Relaxed structures from a DFT study of the reaction In (adatom) + Ge (top layer) → In (top layer) + Ge (adatom) (incorporation of an adatom) on clean Ge(001)-2×1

They can include metastable forms and reference structures, such as a clean host or a free molecule. Learned potentials proposed many of the starting structures, and made any amorphous part.

A slab (Ge112H32In, net moment 1 μB), relaxed in r2SCAN+rVV10 with the first 64 atoms held:
145
Lattice="16.001 0 0 0 16.001 0 0 0 25" pbc="T T F"
H 2 0.829 6
H 6 0.829 6
H 10.001 0.829 6
H 14.001 0.829 6
H 2 3.171 6
H 6 3.171 6
H 10.001 3.171 6
H 14.001 3.171 6
H 2 4.829 6
H 6 4.829 6
H 10.001 4.829 6
H 14.001 4.829 6
H 2 7.171 6
H 6 7.171 6
H 10.001 7.171 6
H 14.001 7.171 6
H 2 8.83 6
H 6 8.83 6
H 10.001 8.83 6
H 14.001 8.83 6
H 2 11.172 6
H 6 11.172 6
H 10.001 11.172 6
H 14.001 11.172 6
H 2 12.83 6
H 6 12.83 6
H 10.001 12.83 6
H 14.001 12.83 6
H 2 15.172 6
H 6 15.172 6
H 10.001 15.172 6
H 14.001 15.172 6
Ge 2 2 7
Ge 6 2 7
Ge 10.001 2 7
Ge 14.001 2 7
Ge 2 6 7
Ge 6 6 7
Ge 10.001 6 7
Ge 14.001 6 7
Ge 2 10.001 7
Ge 6 10.001 7
Ge 10.001 10.001 7
Ge 14.001 10.001 7
Ge 2 14.001 7
Ge 6 14.001 7
Ge 10.001 14.001 7
Ge 14.001 14.001 7
Ge 0 2 8.414
Ge 4 2 8.414
Ge 8.001 2 8.414
Ge 12.001 2 8.414
Ge 0 6 8.414
Ge 4 6 8.414
Ge 8.001 6 8.414
Ge 12.001 6 8.414
Ge 0 10.001 8.414
Ge 4 10.001 8.414
Ge 8.001 10.001 8.414
Ge 12.001 10.001 8.414
Ge 0 14.001 8.414
Ge 4 14.001 8.414
Ge 8.001 14.001 8.414
Ge 12.001 14.001 8.414
Ge 4.055 0 9.831
Ge 7.986 0.002 9.829
Ge 12.069 0.001 9.827
Ge 15.994 -0.001 9.831
Ge 4.012 3.999 9.822
Ge 7.942 3.997 9.817
Ge 12.016 3.999 9.825
Ge 15.935 3.996 9.82
Ge 4.053 8 9.822
Ge 7.992 8.004 9.818
Ge 12.063 8.001 9.824
Ge 15.972 8.006 9.816
Ge 4.015 11.999 9.824
Ge 7.941 12.001 9.822
Ge 12.02 12 9.825
Ge 15.943 11.999 9.827
Ge 10.036 0.003 11.146
Ge 1.964 3.965 11.137
Ge 9.969 3.996 11.142
Ge 2.01 8.004 11.132
Ge 10.032 8 11.146
Ge 9.973 12.002 11.143
Ge 2.03 0.005 11.171
Ge 1.975 11.995 11.152
Ge 6.025 0.011 11.335
Ge 14.037 0.005 11.336
Ge 5.979 3.985 11.313
Ge 13.971 3.993 11.33
Ge 6.031 8.008 11.31
Ge 14.026 8 11.333
Ge 5.973 12.011 11.326
Ge 13.976 12.005 11.334
Ge 10.004 2.002 12.541
Ge 1.933 5.988 12.472
Ge 9.996 5.996 12.53
Ge 2.014 9.985 12.542
Ge 10.009 10.002 12.534
Ge 2.002 13.988 12.542
Ge 10.005 14.001 12.532
Ge 2.03 2 12.571
Ge 6.018 5.999 12.741
Ge 5.987 2.007 12.807
Ge 14.025 2.002 12.805
Ge 13.995 5.996 12.788
Ge 6.027 10.005 12.776
Ge 14.007 10.003 12.794
Ge 6.005 14.009 12.791
Ge 14.012 14.004 12.799
Ge 3.869 6.048 13.934
Ge 11.923 1.877 14.132
Ge 8.082 2.136 14.127
Ge 0.083 5.817 14.129
Ge 8.077 5.876 14.121
Ge 11.906 6.127 14.126
Ge 3.948 9.939 14.119
Ge 11.919 9.875 14.133
Ge 0.098 10.149 14.137
Ge 8.097 10.14 14.13
Ge 0.099 13.881 14.142
Ge 8.094 13.882 14.125
Ge 11.919 14.136 14.128
Ge 3.924 14.161 14.134
Ge 3.907 1.943 14.157
Ge 0.111 2.153 14.157
Ge 1.013 0.015 14.905
Ge 8.991 0.011 14.915
Ge 11.009 4 14.929
Ge 0.936 7.976 14.86
Ge 8.981 8.005 14.914
Ge 3.015 12.049 14.944
Ge 11.017 12.008 14.916
Ge 3.165 4.041 15.238
Ge 3.351 7.951 15.505
Ge 3.39 0.035 15.73
Ge 11.379 0.005 15.742
Ge 8.601 4.008 15.741
Ge 11.373 7.998 15.74
Ge 8.624 12.012 15.742
Ge 0.635 4.014 15.809
Ge 0.623 12.011 15.763
In 4.65 5.762 16.938

A slab (Ge112H32In, net moment 1 μB), relaxed in r2SCAN+rVV10 with the first 64 atoms held:
145
Lattice="16.001 0 0 0 16.001 0 0 0 25" pbc="T T F"
H 2 0.829 6
H 6 0.829 6
H 10.001 0.829 6
H 14.001 0.829 6
H 2 3.171 6
H 6 3.171 6
H 10.001 3.171 6
H 14.001 3.171 6
H 2 4.829 6
H 6 4.829 6
H 10.001 4.829 6
H 14.001 4.829 6
H 2 7.171 6
H 6 7.171 6
H 10.001 7.171 6
H 14.001 7.171 6
H 2 8.83 6
H 6 8.83 6
H 10.001 8.83 6
H 14.001 8.83 6
H 2 11.172 6
H 6 11.172 6
H 10.001 11.172 6
H 14.001 11.172 6
H 2 12.83 6
H 6 12.83 6
H 10.001 12.83 6
H 14.001 12.83 6
H 2 15.172 6
H 6 15.172 6
H 10.001 15.172 6
H 14.001 15.172 6
Ge 2 2 7
Ge 6 2 7
Ge 10.001 2 7
Ge 14.001 2 7
Ge 2 6 7
Ge 6 6 7
Ge 10.001 6 7
Ge 14.001 6 7
Ge 2 10.001 7
Ge 6 10.001 7
Ge 10.001 10.001 7
Ge 14.001 10.001 7
Ge 2 14.001 7
Ge 6 14.001 7
Ge 10.001 14.001 7
Ge 14.001 14.001 7
Ge 0 2 8.414
Ge 4 2 8.414
Ge 8.001 2 8.414
Ge 12.001 2 8.414
Ge 0 6 8.414
Ge 4 6 8.414
Ge 8.001 6 8.414
Ge 12.001 6 8.414
Ge 0 10.001 8.414
Ge 4 10.001 8.414
Ge 8.001 10.001 8.414
Ge 12.001 10.001 8.414
Ge 0 14.001 8.414
Ge 4 14.001 8.414
Ge 8.001 14.001 8.414
Ge 12.001 14.001 8.414
Ge 7.946 0 9.832
Ge 12.006 0.001 9.831
Ge 15.932 -0.001 9.826
Ge 4.059 3.999 9.823
Ge 7.985 4.002 9.824
Ge 12.058 4.002 9.826
Ge 15.983 4.001 9.825
Ge 4.01 7.997 9.819
Ge 7.949 8.001 9.823
Ge 12.028 7.994 9.816
Ge 15.94 8 9.824
Ge 4.059 12.004 9.817
Ge 7.989 12.002 9.823
Ge 12.066 12.005 9.82
Ge 15.986 12.002 9.825
Ge 4.016 15.999 9.829
Ge 2.028 3.999 11.143
Ge 1.97 8 11.146
Ge 9.991 7.997 11.134
Ge 2.032 12.004 11.142
Ge 10.036 12.035 11.139
Ge 1.964 15.999 11.145
Ge 10.025 4.006 11.151
Ge 9.969 15.995 11.173
Ge 6.027 3.99 11.326
Ge 14.025 3.996 11.333
Ge 5.971 7.993 11.312
Ge 13.975 8 11.332
Ge 6.022 12.016 11.315
Ge 14.03 12.008 11.329
Ge 5.976 15.99 11.336
Ge 13.964 15.997 11.334
Ge 1.994 1.999 12.532
Ge 10 2.013 12.542
Ge 1.993 5.999 12.534
Ge 9.99 6.014 12.541
Ge 2.006 10.003 12.53
Ge 10.069 10.013 12.476
Ge 1.994 13.999 12.539
Ge 9.97 13.999 12.573
Ge 5.983 10.002 12.744
Ge 5.994 1.993 12.792
Ge 13.99 1.997 12.797
Ge 5.974 5.996 12.777
Ge 13.996 5.998 12.793
Ge 14.006 10.005 12.786
Ge 6.013 13.994 12.809
Ge 13.975 14 12.803
Ge 8.131 9.956 13.939
Ge 8.077 1.841 14.132
Ge 0.08 1.866 14.128
Ge 3.906 2.122 14.125
Ge 11.903 2.119 14.141
Ge 11.905 5.849 14.137
Ge 3.903 5.864 14.13
Ge 0.083 6.127 14.132
Ge 8.056 6.062 14.117
Ge 0.094 9.874 14.123
Ge 3.923 10.127 14.125
Ge 11.921 10.184 14.131
Ge 3.916 13.867 14.126
Ge 0.075 14.127 14.129
Ge 11.891 13.848 14.157
Ge 8.093 14.056 14.159
Ge 0.981 3.995 14.915
Ge 8.986 3.952 14.946
Ge 3.019 7.999 14.914
Ge 11.072 8.024 14.857
Ge 0.987 12.002 14.923
Ge 3.009 15.992 14.914
Ge 10.989 15.985 14.903
Ge 8.833 11.96 15.242
Ge 8.661 8.049 15.493
Ge 3.373 3.992 15.742
Ge 0.627 8.004 15.739
Ge 3.39 11.997 15.74
Ge 0.619 15.997 15.74
Ge 8.613 15.968 15.728
Ge 11.38 3.988 15.763
Ge 11.365 11.987 15.807
In 7.431 10.221 16.983

A slab (Ge112H32In, net moment 1 μB), relaxed in r2SCAN+rVV10 with the first 64 atoms held:
145
Lattice="16.001 0 0 0 16.001 0 0 0 25" pbc="T T F"
H 2 0.829 6
H 6 0.829 6
H 10.001 0.829 6
H 14.001 0.829 6
H 2 3.171 6
H 6 3.171 6
H 10.001 3.171 6
H 14.001 3.171 6
H 2 4.829 6
H 6 4.829 6
H 10.001 4.829 6
H 14.001 4.829 6
H 2 7.171 6
H 6 7.171 6
H 10.001 7.171 6
H 14.001 7.171 6
H 2 8.83 6
H 6 8.83 6
H 10.001 8.83 6
H 14.001 8.83 6
H 2 11.172 6
H 6 11.172 6
H 10.001 11.172 6
H 14.001 11.172 6
H 2 12.83 6
H 6 12.83 6
H 10.001 12.83 6
H 14.001 12.83 6
H 2 15.172 6
H 6 15.172 6
H 10.001 15.172 6
H 14.001 15.172 6
Ge 2 2 7
Ge 6 2 7
Ge 10.001 2 7
Ge 14.001 2 7
Ge 2 6 7
Ge 6 6 7
Ge 10.001 6 7
Ge 14.001 6 7
Ge 2 10.001 7
Ge 6 10.001 7
Ge 10.001 10.001 7
Ge 14.001 10.001 7
Ge 2 14.001 7
Ge 6 14.001 7
Ge 10.001 14.001 7
Ge 14.001 14.001 7
Ge 0 2 8.414
Ge 4 2 8.414
Ge 8.001 2 8.414
Ge 12.001 2 8.414
Ge 0 6 8.414
Ge 4 6 8.414
Ge 8.001 6 8.414
Ge 12.001 6 8.414
Ge 0 10.001 8.414
Ge 4 10.001 8.414
Ge 8.001 10.001 8.414
Ge 12.001 10.001 8.414
Ge 0 14.001 8.414
Ge 4 14.001 8.414
Ge 8.001 14.001 8.414
Ge 12.001 14.001 8.414
Ge 4.01 -0.001 9.823
Ge 7.937 0 9.823
Ge 12.018 0 9.83
Ge 15.94 0 9.824
Ge 4.048 3.999 9.824
Ge 7.986 4 9.823
Ge 12.066 4.001 9.827
Ge 15.987 3.999 9.822
Ge 4.01 8 9.82
Ge 7.939 8.001 9.82
Ge 12.028 8 9.825
Ge 15.943 8.001 9.824
Ge 4.049 12.001 9.824
Ge 7.987 12.001 9.824
Ge 12.067 12 9.827
Ge 15.988 12.003 9.822
Ge 1.969 -0.001 11.146
Ge 9.967 0.001 11.145
Ge 10.032 4.003 11.147
Ge 1.972 8 11.147
Ge 9.977 8.001 11.132
Ge 10.033 12.001 11.147
Ge 2.021 4.006 11.156
Ge 2.021 11.996 11.157
Ge 5.969 -0.001 11.324
Ge 13.978 -0.001 11.337
Ge 6.023 3.986 11.314
Ge 14.036 4 11.332
Ge 5.971 8 11.317
Ge 13.981 8 11.339
Ge 6.023 12.013 11.315
Ge 14.037 11.999 11.332
Ge 2.002 1.998 12.533
Ge 10.007 2.004 12.536
Ge 2.008 6.007 12.536
Ge 10.02 6.013 12.532
Ge 2.008 9.993 12.535
Ge 10.02 9.99 12.53
Ge 2.001 14.003 12.536
Ge 10.007 14 12.538
Ge 5.995 1.995 12.786
Ge 14.019 2.002 12.799
Ge 5.976 5.989 12.759
Ge 14.039 5.998 12.801
Ge 5.975 10.011 12.762
Ge 14.039 10.002 12.802
Ge 5.995 14.004 12.785
Ge 14.019 13.998 12.798
Ge 0.106 1.874 14.143
Ge 8.082 1.86 14.123
Ge 3.915 2.129 14.126
Ge 11.924 2.125 14.126
Ge 3.895 5.906 14.094
Ge 11.933 5.854 14.127
Ge 8.067 6.094 14.079
Ge 8.068 9.904 14.081
Ge 3.893 10.097 14.095
Ge 11.933 10.148 14.126
Ge 3.916 13.873 14.128
Ge 11.925 13.876 14.128
Ge 0.103 14.126 14.145
Ge 8.081 14.136 14.123
Ge 0.121 6.153 14.159
Ge 0.123 9.847 14.158
Ge 3.019 0 14.922
Ge 11.018 0 14.912
Ge 1.022 4.009 14.907
Ge 8.987 3.983 14.909
Ge 11.057 8.001 14.9
Ge 1.02 11.991 14.908
Ge 8.987 12.015 14.912
Ge 3.169 8.003 15.245
Ge 8.595 7.999 15.643
Ge 3.41 4.025 15.706
Ge 11.377 3.994 15.741
Ge 3.408 11.978 15.707
Ge 11.377 12.009 15.741
Ge 8.627 15.999 15.74
Ge 0.631 0 15.755
Ge 0.634 8 15.823
In 5.689 7.992 16.374

A slab (Ge112H32In, net moment 1 μB), relaxed in r2SCAN+rVV10 with the first 64 atoms held:
145
Lattice="16.001 0 0 0 16.001 0 0 0 25" pbc="T T F"
H 2 0.829 6
H 6 0.829 6
H 10.001 0.829 6
H 14.001 0.829 6
H 2 3.171 6
H 6 3.171 6
H 10.001 3.171 6
H 14.001 3.171 6
H 2 4.829 6
H 6 4.829 6
H 10.001 4.829 6
H 14.001 4.829 6
H 2 7.171 6
H 6 7.171 6
H 10.001 7.171 6
H 14.001 7.171 6
H 2 8.83 6
H 6 8.83 6
H 10.001 8.83 6
H 14.001 8.83 6
H 2 11.172 6
H 6 11.172 6
H 10.001 11.172 6
H 14.001 11.172 6
H 2 12.83 6
H 6 12.83 6
H 10.001 12.83 6
H 14.001 12.83 6
H 2 15.172 6
H 6 15.172 6
H 10.001 15.172 6
H 14.001 15.172 6
Ge 2 2 7
Ge 6 2 7
Ge 10.001 2 7
Ge 14.001 2 7
Ge 2 6 7
Ge 6 6 7
Ge 10.001 6 7
Ge 14.001 6 7
Ge 2 10.001 7
Ge 6 10.001 7
Ge 10.001 10.001 7
Ge 14.001 10.001 7
Ge 2 14.001 7
Ge 6 14.001 7
Ge 10.001 14.001 7
Ge 14.001 14.001 7
Ge 0 2 8.414
Ge 4 2 8.414
Ge 8.001 2 8.414
Ge 12.001 2 8.414
Ge 0 6 8.414
Ge 4 6 8.414
Ge 8.001 6 8.414
Ge 12.001 6 8.414
Ge 0 10.001 8.414
Ge 4 10.001 8.414
Ge 8.001 10.001 8.414
Ge 12.001 10.001 8.414
Ge 0 14.001 8.414
Ge 4 14.001 8.414
Ge 8.001 14.001 8.414
Ge 12.001 14.001 8.414
Ge 4.064 0 9.823
Ge 7.99 0 9.823
Ge 12.062 0 9.824
Ge 15.983 0 9.83
Ge 4.014 3.999 9.823
Ge 7.951 4 9.824
Ge 12.014 3.998 9.822
Ge 15.935 4.001 9.827
Ge 4.061 8 9.821
Ge 7.99 8.001 9.82
Ge 12.058 8 9.825
Ge 15.975 8.001 9.825
Ge 4.014 12.001 9.823
Ge 7.952 12.002 9.824
Ge 12.015 12.003 9.822
Ge 15.936 12 9.827
Ge 2.033 -0.001 11.146
Ge 10.032 0.001 11.146
Ge 1.969 4 11.146
Ge 2.024 8.001 11.134
Ge 10.028 8.001 11.147
Ge 1.969 11.998 11.147
Ge 9.979 4.004 11.156
Ge 9.98 11.995 11.155
Ge 6.032 0 11.324
Ge 14.024 0.001 11.337
Ge 5.977 3.988 11.315
Ge 13.965 4.002 11.332
Ge 6.029 8.001 11.318
Ge 14.02 8.001 11.339
Ge 5.978 12.013 11.315
Ge 13.966 12.001 11.332
Ge 1.994 2 12.538
Ge 9.998 1.998 12.536
Ge 1.981 6.01 12.529
Ge 9.992 6.008 12.533
Ge 1.982 9.989 12.534
Ge 9.991 9.994 12.535
Ge 1.995 13.998 12.535
Ge 9.998 14.003 12.532
Ge 6.004 1.997 12.785
Ge 13.982 2.004 12.798
Ge 6.024 5.991 12.764
Ge 13.964 5.999 12.802
Ge 6.024 10.011 12.762
Ge 13.963 10.004 12.801
Ge 6.005 14.005 12.786
Ge 13.983 14 12.799
Ge 3.919 1.864 14.123
Ge 11.896 1.875 14.145
Ge 0.075 2.125 14.128
Ge 8.083 2.129 14.128
Ge 0.07 5.854 14.125
Ge 8.108 5.908 14.093
Ge 3.93 6.096 14.082
Ge 3.933 9.903 14.084
Ge 0.068 10.149 14.128
Ge 8.106 10.095 14.095
Ge 0.078 13.877 14.125
Ge 8.085 13.872 14.125
Ge 3.918 14.138 14.123
Ge 11.895 14.128 14.142
Ge 11.877 6.153 14.156
Ge 11.878 9.85 14.157
Ge 0.984 0.001 14.911
Ge 8.98 0 14.92
Ge 3.012 3.984 14.91
Ge 10.98 4.01 14.906
Ge 0.948 8.001 14.897
Ge 3.013 12.016 14.91
Ge 10.979 11.993 14.906
Ge 8.82 8.002 15.246
Ge 3.404 7.998 15.649
Ge 3.375 0 15.74
Ge 0.624 3.993 15.741
Ge 8.591 4.026 15.706
Ge 0.624 12.009 15.741
Ge 8.591 11.977 15.706
Ge 11.367 0 15.754
Ge 11.359 8.002 15.817
In 6.309 7.98 16.399

A slab (Ge112H32In, net moment 1 μB), relaxed in r2SCAN+rVV10 with the first 64 atoms held:
145
Lattice="16.001 0 0 0 16.001 0 0 0 25" pbc="T T F"
H 2 0.829 6
H 6 0.829 6
H 10.001 0.829 6
H 14.001 0.829 6
H 2 3.171 6
H 6 3.171 6
H 10.001 3.171 6
H 14.001 3.171 6
H 2 4.829 6
H 6 4.829 6
H 10.001 4.829 6
H 14.001 4.829 6
H 2 7.171 6
H 6 7.171 6
H 10.001 7.171 6
H 14.001 7.171 6
H 2 8.83 6
H 6 8.83 6
H 10.001 8.83 6
H 14.001 8.83 6
H 2 11.172 6
H 6 11.172 6
H 10.001 11.172 6
H 14.001 11.172 6
H 2 12.83 6
H 6 12.83 6
H 10.001 12.83 6
H 14.001 12.83 6
H 2 15.172 6
H 6 15.172 6
H 10.001 15.172 6
H 14.001 15.172 6
Ge 2 2 7
Ge 6 2 7
Ge 10.001 2 7
Ge 14.001 2 7
Ge 2 6 7
Ge 6 6 7
Ge 10.001 6 7
Ge 14.001 6 7
Ge 2 10.001 7
Ge 6 10.001 7
Ge 10.001 10.001 7
Ge 14.001 10.001 7
Ge 2 14.001 7
Ge 6 14.001 7
Ge 10.001 14.001 7
Ge 14.001 14.001 7
Ge 0 2 8.414
Ge 4 2 8.414
Ge 8.001 2 8.414
Ge 12.001 2 8.414
Ge 0 6 8.414
Ge 4 6 8.414
Ge 8.001 6 8.414
Ge 12.001 6 8.414
Ge 0 10.001 8.414
Ge 4 10.001 8.414
Ge 8.001 10.001 8.414
Ge 12.001 10.001 8.414
Ge 0 14.001 8.414
Ge 4 14.001 8.414
Ge 8.001 14.001 8.414
Ge 12.001 14.001 8.414
Ge 4.059 0 9.823
Ge 7.985 -0.001 9.823
Ge 15.982 0.001 9.825
Ge 4.015 4.002 9.83
Ge 7.946 4.001 9.832
Ge 12.005 3.999 9.832
Ge 15.932 4.001 9.826
Ge 4.059 7.997 9.817
Ge 7.989 7.999 9.822
Ge 12.066 7.996 9.82
Ge 15.986 8 9.825
Ge 4.01 12.004 9.819
Ge 7.95 12.001 9.823
Ge 12.029 12.006 9.815
Ge 15.94 12.002 9.824
Ge 12.058 15.999 9.827
Ge 2.027 0.003 11.143
Ge 1.964 4.003 11.145
Ge 2.032 7.999 11.142
Ge 10.036 7.966 11.138
Ge 1.97 12 11.146
Ge 9.992 12.003 11.135
Ge 9.969 4.006 11.175
Ge 10.024 15.997 11.15
Ge 6.027 0.01 11.326
Ge 14.025 0.005 11.333
Ge 5.976 4.011 11.335
Ge 13.964 4.006 11.335
Ge 6.022 7.984 11.313
Ge 14.03 7.994 11.33
Ge 5.971 12.009 11.31
Ge 13.975 12.002 11.332
Ge 1.994 2.002 12.535
Ge 9.998 1.986 12.545
Ge 1.993 6.004 12.538
Ge 2.006 9.998 12.533
Ge 10.072 9.986 12.475
Ge 1.992 14.003 12.53
Ge 9.991 13.988 12.538
Ge 9.969 6.003 12.572
Ge 5.983 9.998 12.739
Ge 5.994 2.007 12.79
Ge 13.989 2.004 12.796
Ge 6.012 6.007 12.809
Ge 13.975 6.003 12.806
Ge 14.007 9.997 12.786
Ge 5.975 14.005 12.778
Ge 13.996 14.004 12.795
Ge 8.131 10.036 13.933
Ge 3.907 1.88 14.127
Ge 11.903 1.881 14.143
Ge 0.078 2.132 14.129
Ge 8.074 2.156 14.135
Ge 0.076 5.873 14.13
Ge 3.915 6.136 14.125
Ge 11.923 9.816 14.131
Ge 3.926 9.876 14.124
Ge 0.094 10.124 14.126
Ge 0.084 13.873 14.131
Ge 8.058 13.937 14.115
Ge 3.902 14.14 14.128
Ge 11.903 14.156 14.134
Ge 8.093 5.944 14.159
Ge 11.889 6.153 14.157
Ge 0.981 0.005 14.915
Ge 8.986 0.046 14.946
Ge 3.009 4.01 14.916
Ge 10.988 4.017 14.902
Ge 0.99 7.996 14.927
Ge 3.019 12.004 14.911
Ge 11.075 11.978 14.853
Ge 8.826 8.038 15.248
Ge 8.665 11.945 15.482
Ge 3.374 0.01 15.743
Ge 0.62 4.003 15.741
Ge 8.612 4.033 15.727
Ge 3.395 8.006 15.741
Ge 0.63 11.997 15.738
Ge 11.38 0.012 15.764
Ge 11.362 8.014 15.808
In 7.412 9.791 16.975

A slab (Ge112H32In, net moment 1 μB), relaxed in r2SCAN+rVV10 with the first 64 atoms held:
145
Lattice="16.001 0 0 0 16.001 0 0 0 25" pbc="T T F"
H 2 0.829 6
H 6 0.829 6
H 10.001 0.829 6
H 14.001 0.829 6
H 2 3.171 6
H 6 3.171 6
H 10.001 3.171 6
H 14.001 3.171 6
H 2 4.829 6
H 6 4.829 6
H 10.001 4.829 6
H 14.001 4.829 6
H 2 7.171 6
H 6 7.171 6
H 10.001 7.171 6
H 14.001 7.171 6
H 2 8.83 6
H 6 8.83 6
H 10.001 8.83 6
H 14.001 8.83 6
H 2 11.172 6
H 6 11.172 6
H 10.001 11.172 6
H 14.001 11.172 6
H 2 12.83 6
H 6 12.83 6
H 10.001 12.83 6
H 14.001 12.83 6
H 2 15.172 6
H 6 15.172 6
H 10.001 15.172 6
H 14.001 15.172 6
Ge 2 2 7
Ge 6 2 7
Ge 10.001 2 7
Ge 14.001 2 7
Ge 2 6 7
Ge 6 6 7
Ge 10.001 6 7
Ge 14.001 6 7
Ge 2 10.001 7
Ge 6 10.001 7
Ge 10.001 10.001 7
Ge 14.001 10.001 7
Ge 2 14.001 7
Ge 6 14.001 7
Ge 10.001 14.001 7
Ge 14.001 14.001 7
Ge 0 2 8.414
Ge 4 2 8.414
Ge 8.001 2 8.414
Ge 12.001 2 8.414
Ge 0 6 8.414
Ge 4 6 8.414
Ge 8.001 6 8.414
Ge 12.001 6 8.414
Ge 0 10.001 8.414
Ge 4 10.001 8.414
Ge 8.001 10.001 8.414
Ge 12.001 10.001 8.414
Ge 0 14.001 8.414
Ge 4 14.001 8.414
Ge 8.001 14.001 8.414
Ge 12.001 14.001 8.414
Ge 4.062 0 9.823
Ge 7.985 0.002 9.825
Ge 12.06 0.001 9.826
Ge 15.985 -0.001 9.824
Ge 4.013 3.998 9.821
Ge 7.943 4.001 9.824
Ge 12.02 3.996 9.819
Ge 15.942 3.999 9.819
Ge 4.065 8.002 9.822
Ge 7.99 8.001 9.828
Ge 12.061 8.003 9.823
Ge 15.99 8.003 9.823
Ge 4.013 12 9.826
Ge 7.943 11.999 9.83
Ge 12.011 12.001 9.826
Ge 15.933 12 9.826
Ge 2.03 -0.001 11.143
Ge 10.027 0.001 11.149
Ge 1.969 4 11.143
Ge 9.98 4.001 11.139
Ge 2.034 8.002 11.143
Ge 1.964 11.999 11.144
Ge 10.035 8.014 11.151
Ge 9.975 11.992 11.161
Ge 6.028 -0.001 11.33
Ge 5.971 4.002 11.321
Ge 13.976 3.995 11.32
Ge 6.028 8.007 11.328
Ge 14.032 8.006 11.321
Ge 5.971 11.998 11.331
Ge 13.963 11.995 11.334
Ge 14.028 15.994 11.328
Ge 1.995 1.999 12.531
Ge 9.991 2.011 12.539
Ge 2.001 6.001 12.531
Ge 10.01 6.001 12.509
Ge 1.992 10 12.537
Ge 1.995 14 12.532
Ge 9.997 14.005 12.535
Ge 9.975 9.993 12.567
Ge 5.983 2.005 12.786
Ge 14.003 1.995 12.781
Ge 5.99 5.998 12.775
Ge 14.01 6 12.766
Ge 5.999 10.003 12.799
Ge 13.981 9.994 12.799
Ge 5.994 14 12.791
Ge 13.991 13.997 12.795
Ge 8.104 5.966 14.045
Ge 3.903 1.872 14.13
Ge 11.915 1.862 14.116
Ge 0.083 2.127 14.126
Ge 8.069 2.09 14.133
Ge 0.084 5.873 14.119
Ge 3.914 6.133 14.126
Ge 11.935 6.163 14.094
Ge 3.909 9.871 14.128
Ge 0.074 10.127 14.128
Ge 8.087 10.111 14.132
Ge 0.081 13.868 14.126
Ge 8.08 13.864 14.126
Ge 3.907 14.129 14.127
Ge 11.902 14.122 14.134
Ge 11.894 9.859 14.158
Ge 3.009 4.006 14.911
Ge 11.077 4.023 14.854
Ge 0.98 8.001 14.915
Ge 3.008 11.998 14.914
Ge 10.983 11.994 14.92
Ge 0.981 15.998 14.913
Ge 8.989 15.978 14.933
Ge 8.721 8.019 15.253
Ge 8.67 4.057 15.587
Ge 3.372 -0.001 15.741
Ge 11.383 0.001 15.746
Ge 0.616 4.003 15.735
Ge 3.373 8.002 15.742
Ge 11.338 7.967 15.732
Ge 0.617 11.998 15.74
Ge 8.601 11.993 15.728
In 9.22 6.371 17.424
